Relaxed structures from a DFT study of the aqueous equilibrium [VO2(OH)2]⁻ + C6H6O2 ⇌ [VO2(C6H5O2)(OH)]⁻ + H2O; ligand, in any protonation state: catecholate

They can include metastable forms and fragments. Learned potentials proposed many of the starting structures.

A dissolved species (6 C, 6 H, 5 O and 1 V atoms, charge -1, singlet), relaxed in B3LYP-D4 in a continuum of water:
18
pbc="F F F"
V -0.987 -0.496 -2.612
O 1.556 2.15 -0.188
C 0.933 1.221 0.593
C 0.999 1.314 1.983
C 0.355 0.357 2.777
C -0.352 -0.692 2.18
C -0.419 -0.789 0.786
C 0.22 0.165 -0.017
O 0.216 0.136 -1.369
H 1.555 2.14 2.434
H 0.411 0.435 3.865
H -0.852 -1.442 2.798
H -0.96 -1.607 0.305
O -0.738 0.32 -3.999
O -2.5 -0.274 -2.057
O -0.734 -2.288 -2.838
H -0.101 -2.562 -3.522
H 1.398 1.913 -1.12

A dissolved species (6 C, 6 H, 5 O and 1 V atoms, charge -1, singlet), relaxed in B3LYP-D4 in a continuum of water:
18
pbc="F F F"
V -2.079 1.182 -0.263
O -1.429 -0.585 0.102
C -0.104 -0.804 0.03
C 0.543 -2.022 0.236
C 1.944 -2.063 0.124
C 2.67 -0.907 -0.187
C 2.018 0.32 -0.394
C 0.627 0.361 -0.285
O -0.155 1.437 -0.454
H -0.034 -2.917 0.481
H 2.468 -3.009 0.282
H 3.759 -0.955 -0.271
H 2.576 1.227 -0.636
O -3.574 0.755 0.676
O -2.025 2.925 0.341
O -2.605 1.201 -1.774
H -3.46 0.536 1.617
H -1.141 3.319 0.374

A dissolved species (6 C, 8 H, 6 O and 1 V atoms, charge -1, singlet), relaxed in B3LYP-D4 in a continuum of water:
21
pbc="F F F"
V 0.29 0.412 -2.215
O -0.822 -0.694 -1.053
C -0.961 -0.301 0.221
C -1.684 -0.963 1.214
C -1.724 -0.407 2.505
C -1.05 0.786 2.79
C -0.318 1.453 1.792
C -0.28 0.904 0.509
O 0.369 1.409 -0.549
H -2.206 -1.895 0.982
H -2.287 -0.916 3.291
H -1.088 1.206 3.799
H 0.214 2.384 2.004
O 0.466 -1.116 -3.224
O 1.891 1.197 -2.643
O -0.729 1.262 -3.101
O 2.246 -0.913 -0.736
H 0.785 -1.893 -2.739
H 2.601 0.845 -2.079
H 1.963 -0.908 0.192
H 2.322 -1.853 -0.959

A dissolved species (6 C, 6 H, 5 O and 1 V atoms, charge -1, singlet), relaxed in B3LYP-D4 in a continuum of water:
18
pbc="F F F"
V 0.092 -2.369 1.58
O -1.209 -0.633 -2.268
C -0.518 0.283 -1.532
C -0.183 1.52 -2.082
C 0.53 2.453 -1.319
C 0.905 2.149 -0.006
C 0.569 0.909 0.55
C -0.141 -0.032 -0.206
O -0.515 -1.246 0.254
H -0.483 1.742 -3.109
H 0.789 3.42 -1.756
H 1.459 2.876 0.591
H 0.849 0.659 1.576
O -0.676 -1.896 3.165
O -0.306 -3.891 1.16
O 1.704 -2.202 1.736
H -1.34 -1.425 -1.715
H -1.525 -2.316 3.383

A dissolved species (6 C, 6 H, 5 O and 1 V atoms, charge -1, singlet), relaxed in B3LYP-D4 in a continuum of water:
18
pbc="F F F"
V -0.973 -1.451 -2.209
O 0.39 -0.703 -1.251
C 0.507 -0.013 -0.09
C 1.195 1.21 -0.09
C 1.38 1.931 1.091
C 0.871 1.432 2.295
C 0.176 0.22 2.307
C -0.016 -0.512 1.129
O -0.669 -1.706 1.212
H 1.587 1.577 -1.042
H 1.921 2.88 1.068
H 1.011 1.985 3.227
H -0.233 -0.183 3.237
O -0.329 -2.361 -3.389
O -2.033 -0.141 -2.883
O -1.868 -2.359 -1.173
H -1.066 -1.977 0.349
H -1.852 0.169 -3.786

A dissolved species (6 C, 6 H, 5 O and 1 V atoms, charge -1, singlet), relaxed in B3LYP-D4 in a continuum of water:
18
pbc="F F F"
V 0.365 1.393 -1.804
O 0.904 -0.226 -0.86
C 0.174 -0.516 0.236
C 0.412 -1.569 1.119
C -0.449 -1.745 2.218
C -1.528 -0.88 2.422
C -1.773 0.181 1.532
C -0.92 0.357 0.443
O -1.041 1.314 -0.5
H 1.258 -2.241 0.95
H -0.268 -2.567 2.916
H -2.191 -1.025 3.279
H -2.615 0.863 1.68
O -0.523 1.523 -3.165
O 2.005 0.648 -2.96
O 1.082 2.81 -1.438
H 2.784 0.417 -2.425
H 2.322 1.264 -3.642

A dissolved species (6 C, 6 H, 5 O and 1 V atoms, charge -1, singlet), relaxed in B3LYP-D4 in a continuum of water:
18
pbc="F F F"
V -0.953 -1.462 -2.283
O 0.385 -0.677 -1.325
C 0.539 -0.001 -0.161
C 1.278 1.193 -0.163
C 1.496 1.906 1.017
C 0.969 1.428 2.222
C 0.226 0.246 2.237
C 0.001 -0.478 1.06
O -0.701 -1.643 1.149
H 1.682 1.542 -1.116
H 2.076 2.831 0.993
H 1.133 1.975 3.154
H -0.196 -0.14 3.168
O -0.295 -2.347 -3.479
O -2.009 -0.18 -3.022
O -1.816 -2.398 -1.249
H -1.064 -1.936 0.28
H -2.751 0.14 -2.48

A dissolved species (6 C, 6 H, 5 O and 1 V atoms, charge -1, singlet), relaxed in B3LYP-D4 in a continuum of water:
18
pbc="F F F"
V -0.463 0.701 -2.674
O 0.07 0.946 -0.95
C 0.03 0.339 0.257
C -0.447 1.038 1.375
C -0.455 0.444 2.64
C 0.011 -0.866 2.794
C 0.478 -1.577 1.685
C 0.493 -0.99 0.414
O 0.984 -1.716 -0.63
H -0.802 2.061 1.229
H -0.826 1.005 3.501
H 0.01 -1.341 3.778
H 0.841 -2.602 1.786
O 0.087 -0.776 -3.121
O 0.226 2.032 -3.706
O -2.086 0.752 -2.78
H 1.104 1.881 -4.095
H 0.742 -1.33 -1.502

A dissolved species with 12 outer waters (6 C, 30 H, 17 O and 1 V atoms, charge -1, singlet), relaxed in B3LYP-D4 in a continuum of water:
54
pbc="F F F"
V -1.051 -1.216 0.604
O 2.965 0.437 1.633
C 2.123 0.494 2.701
C 2.601 1.017 3.906
C 1.768 1.101 5.026
C 0.444 0.656 4.947
C -0.043 0.131 3.745
C 0.784 0.049 2.616
O 0.356 -0.424 1.43
H 3.638 1.358 3.95
H 2.158 1.513 5.959
H -0.214 0.716 5.817
H -1.073 -0.223 3.661
O -1.433 -0.293 -0.711
O -2.352 -1.377 1.563
O -0.54 -2.867 0.09
H 0.203 -2.874 -0.588
H 2.551 0.081 0.805
O -4.157 -2.094 -2.43
H -3.497 -2.804 -2.24
H -3.629 -1.412 -2.887
O -0.494 -2.633 -3.785
H -0.351 -2.818 -4.724
H -1.02 -1.789 -3.743
O -4.825 -1.169 0.13
H -3.993 -1.224 0.642
H -4.58 -1.478 -0.773
O -0.612 1.92 -4.033
H -0.139 1.857 -3.165
H 0.074 1.795 -4.705
O 2.396 -0.299 -0.926
H 1.743 0.392 -1.223
H 3.228 -0.074 -1.37
O 3.574 3.068 0.928
H 4.151 3.091 0.149
H 3.489 2.114 1.152
O 1.387 -2.756 -1.751
H 0.826 -2.639 -2.551
H 1.765 -1.87 -1.544
O -1.982 -0.417 -3.366
H -1.572 0.401 -3.733
H -1.801 -0.359 -2.396
O -2.163 -3.964 -1.96
H -1.578 -3.643 -2.681
H -1.709 -3.648 -1.149
O 0.474 1.489 -1.558
H 0.581 2.222 -0.894
H -0.245 0.91 -1.211
O 0.899 3.47 0.239
H 0.399 3.349 1.079
H 1.848 3.373 0.486
O -0.589 3.168 2.575
H -0.397 2.335 3.04
H -0.389 3.86 3.225

A dissolved species with 12 outer waters (6 C, 30 H, 17 O and 1 V atoms, charge -1, singlet), relaxed in B3LYP-D4 in a continuum of water:
54
pbc="F F F"
V -1.129 -1 -0.106
O 0.705 2.098 2.607
C -0.109 1.228 3.264
C -0.337 1.413 4.631
C -1.182 0.55 5.334
C -1.804 -0.513 4.671
C -1.586 -0.704 3.304
C -0.752 0.165 2.586
O -0.526 0.036 1.259
H 0.163 2.245 5.133
H -1.347 0.707 6.403
H -2.459 -1.198 5.215
H -2.064 -1.528 2.772
O -0.904 -0.18 -1.522
O -2.713 -1.362 0.115
O -0.215 -2.526 -0.107
H 0.636 -2.582 -0.644
H 1.068 1.75 1.741
O 0.598 -1.274 -3.611
H 0.055 -0.891 -2.885
H -0.054 -1.452 -4.331
O -3.448 -3.65 1.534
H -4.18 -3.374 2.105
H -3.183 -2.829 1.063
O 3.953 3.432 1.141
H 3.674 3.469 2.089
H 4.852 3.072 1.155
O 2.086 1.531 0.416
H 1.601 1.81 -0.402
H 2.775 2.219 0.58
O 0.727 2.036 -1.896
H 1.376 1.686 -2.544
H 0.09 1.295 -1.781
O -4.618 -1.669 -1.846
H -5.417 -1.189 -1.577
H -3.992 -1.561 -1.091
O -2.889 -0.212 -3.485
H -2.184 -0.122 -2.805
H -3.591 -0.718 -3.014
O -1.511 -1.637 -5.353
H -2.091 -1.124 -4.731
H -1.48 -1.109 -6.164
O 2.862 3.453 3.676
H 3.325 2.886 4.31
H 2.063 2.94 3.411
O 3.471 -0.388 -1.096
H 3.291 0.003 -1.979
H 3.008 0.219 -0.474
O 1.976 -2.648 -1.611
H 2.542 -1.879 -1.348
H 1.552 -2.343 -2.443
O 2.524 0.628 -3.54
H 2.938 0.868 -4.382
H 1.856 -0.075 -3.745

A dissolved species with 12 outer waters (6 C, 32 H, 18 O and 1 V atoms, charge -1, singlet), relaxed in B3LYP-D4 in a continuum of water:
57
pbc="F F F"
V -0.754 -0.04 -1.466
O -1.372 -1.424 -0.244
C -1.774 -1.042 0.982
C -2.218 -1.888 1.998
C -2.595 -1.318 3.227
C -2.531 0.066 3.423
C -2.078 0.916 2.4
C -1.692 0.349 1.185
O -1.201 1.014 0.125
H -2.268 -2.966 1.833
H -2.945 -1.968 4.033
H -2.833 0.495 4.382
H -2.017 1.996 2.545
O 0.11 -1.355 -2.377
O 0.382 1.361 -1.876
O -1.985 0.237 -2.431
O 1.52 -0.421 0.176
H 0.784 -1.891 -1.897
H 1.03 1.482 -1.162
H 1.366 -0.421 1.152
H 1.684 -1.359 -0.053
O 2.502 0.804 -3.571
H 2.691 1.61 -4.075
H 1.653 0.993 -3.108
O -0.837 5.149 -0.399
H -0.503 4.442 0.205
H -1.788 4.982 -0.479
O 0.677 4.054 -2.507
H 0.445 3.105 -2.414
H 0.093 4.503 -1.855
O 3.627 0.967 -0.958
H 2.94 0.441 -0.482
H 3.375 0.878 -1.903
O -1.301 -3.476 -3.404
H -0.807 -2.657 -3.155
H -0.758 -3.898 -4.086
O 2.601 3.497 -0.442
H 3.017 2.623 -0.646
H 2.095 3.737 -1.248
O -0.861 -4.043 -0.691
H -1.042 -4.085 -1.656
H -1.105 -3.107 -0.468
O 0.324 3.096 1.044
H -0.173 2.338 0.651
H 1.172 3.164 0.534
O 1.148 -0.487 2.907
H 1.076 0.465 3.174
H 0.264 -0.854 3.061
O 1.685 -3.024 -0.807
H 0.877 -3.586 -0.715
H 2.374 -3.584 -1.194
O 1.051 2.181 3.502
H 0.76 2.558 2.631
H 0.333 2.389 4.118
O -2.458 -5.751 0.766
H -1.888 -6.1 1.467
H -1.873 -5.146 0.248

A dissolved species with 12 outer waters (6 C, 32 H, 18 O and 1 V atoms, charge -1, singlet), relaxed in B3LYP-D4 in a continuum of water:
57
pbc="F F F"
V 0.611 0.323 -0.922
O -0.466 -0.824 0.244
C -0.797 -0.342 1.451
C -1.534 -1.01 2.429
C -1.795 -0.351 3.643
C -1.324 0.948 3.868
C -0.578 1.621 2.884
C -0.319 0.965 1.679
O 0.381 1.457 0.647
H -1.893 -2.025 2.246
H -2.37 -0.863 4.418
H -1.534 1.447 4.816
H -0.203 2.633 3.049
O 0.994 -1.221 -1.789
O 2.107 1.307 -1.344
O -0.458 0.999 -1.916
O 2.481 -0.617 0.576
H 1.256 -1.985 -1.214
H 2.848 1.032 -0.776
H 2.449 -0.353 1.528
H 2.412 -1.586 0.556
O -0.665 3.815 -2.398
H -0.654 2.844 -2.275
H -0.935 3.944 -3.32
O 1.692 -3.361 -0.221
H 1.607 -4.002 -0.975
H 0.933 -3.546 0.353
O -2.461 -2.405 -0.752
H -3.194 -1.828 -0.435
H -1.656 -1.914 -0.462
O -2.904 1.685 -0.501
H -2.558 2.099 0.304
H -2.104 1.44 -1.006
O 1.623 3.847 0.996
H 1.124 3 0.89
H 1.855 4.08 0.069
O 1.395 -4.869 -2.475
H 0.779 -5.611 -2.384
H 0.914 -4.197 -3.027
O 0.192 -2.834 -3.859
H 0.453 -2.153 -3.195
H -0.787 -2.906 -3.754
O 2.066 4.022 -1.779
H 2.173 3.045 -1.69
H 1.129 4.106 -2.065
O 3.629 2.747 2.467
H 4.386 2.583 1.885
H 2.954 3.193 1.891
O 2.512 0.329 3.163
H 1.587 0.533 3.378
H 2.915 1.208 2.95
O -4.303 -0.571 0.252
H -4.17 -0.651 1.209
H -3.804 0.246 0.002
O -2.537 -2.927 -3.402
H -2.54 -2.734 -2.426
H -2.913 -3.816 -3.484
